Relaxed structures: HfSeS on MoO3

In the stack, the two sheets are strained by up to about 3% to share a cell.

The stack (Hf12Mo20O60S12Se12), relaxed in r2SCAN+rVV10:
116
Lattice="7.3567 0 0 3.6783 19.2576 0 0 0 26.2402" pbc="T T F"
O 0.919 3.716 6.999
O 4.598 3.716 6.999
O 4.598 7.567 6.999
O 8.276 7.567 6.999
O 4.597 11.418 6.998
O 8.276 11.418 6.998
O 4.598 15.271 6.998
O 8.276 15.271 6.998
O 4.598 19.121 6.998
O 8.276 19.121 6.998
Mo 0.92 3.59 8.665
Mo 4.598 3.59 8.665
Mo 4.597 7.442 8.665
Mo 8.276 7.442 8.665
Mo 4.598 11.294 8.663
Mo 8.276 11.294 8.663
Mo 4.597 15.145 8.664
Mo 8.276 15.145 8.664
Mo 4.598 18.997 8.664
Mo 8.276 18.997 8.664
O 0.92 1.844 8.911
O 4.598 1.844 8.911
O 4.597 5.696 8.912
O 8.275 5.696 8.912
O 4.598 9.548 8.912
O 8.276 9.548 8.912
O 4.597 13.399 8.911
O 8.275 13.399 8.911
O 4.597 17.25 8.912
O 8.275 17.25 8.912
O 2.759 0.002 9.209
O 6.437 0.002 9.209
O 2.759 3.853 9.211
O 6.437 3.853 9.211
O 2.758 7.705 9.21
O 6.437 7.705 9.21
O 2.759 11.556 9.21
O 6.437 11.556 9.21
O 6.436 15.408 9.21
O 10.115 15.408 9.21
O 0.92 0.004 11.075
O 4.599 0.004 11.075
O 0.92 3.855 11.077
O 4.598 3.855 11.077
O 4.598 7.706 11.076
O 8.276 7.706 11.076
O 4.599 11.559 11.07
O 8.277 11.559 11.07
O 4.598 15.41 11.075
O 8.276 15.41 11.075
O 2.759 2.009 11.373
O 6.437 2.009 11.373
O 2.759 5.858 11.376
O 6.438 5.858 11.376
O 2.759 9.708 11.375
O 6.437 9.708 11.375
O 2.759 13.563 11.373
O 6.438 13.563 11.373
O 6.438 17.414 11.375
O 10.116 17.414 11.375
Mo 2.76 0.258 11.615
Mo 6.438 0.258 11.615
Mo 2.759 4.107 11.618
Mo 6.437 4.107 11.618
Mo 2.759 7.958 11.618
Mo 6.437 7.958 11.618
Mo 2.76 11.811 11.608
Mo 6.438 11.811 11.608
Mo 6.436 15.664 11.616
Mo 10.115 15.664 11.616
O 2.766 0.143 13.285
O 6.445 0.143 13.285
O 2.759 3.982 13.288
O 6.437 3.982 13.288
O 2.753 7.834 13.289
O 6.431 7.834 13.289
O 2.772 11.682 13.276
O 6.451 11.682 13.276
O 6.426 15.543 13.286
O 10.105 15.543 13.286
S 3.989 2.304 16.24
S 7.667 2.304 16.24
S 2.148 5.519 16.246
S 5.826 5.519 16.246
S 3.992 8.729 16.248
S 7.67 8.729 16.248
S 5.822 11.939 16.265
S 9.5 11.939 16.265
S 3.993 15.143 16.253
S 7.671 15.143 16.253
S 5.824 18.348 16.253
S 9.502 18.348 16.253
Hf 0.31 0.168 17.624
Hf 3.988 0.168 17.624
Hf 2.149 3.379 17.62
Hf 5.828 3.379 17.62
Hf 3.988 6.592 17.623
Hf 7.666 6.592 17.623
Hf 2.15 9.801 17.627
Hf 5.828 9.801 17.627
Hf 3.987 13.01 17.632
Hf 7.665 13.01 17.632
Hf 5.828 16.216 17.628
Hf 9.506 16.216 17.628
Se 2.149 1.244 19.237
Se 5.827 1.244 19.237
Se 3.988 4.452 19.236
Se 7.667 4.452 19.236
Se 2.149 7.663 19.24
Se 5.827 7.663 19.24
Se 3.988 10.871 19.243
Se 7.666 10.871 19.243
Se 5.827 14.083 19.246
Se 9.505 14.083 19.246
Se 3.988 17.292 19.242
Se 7.666 17.292 19.242
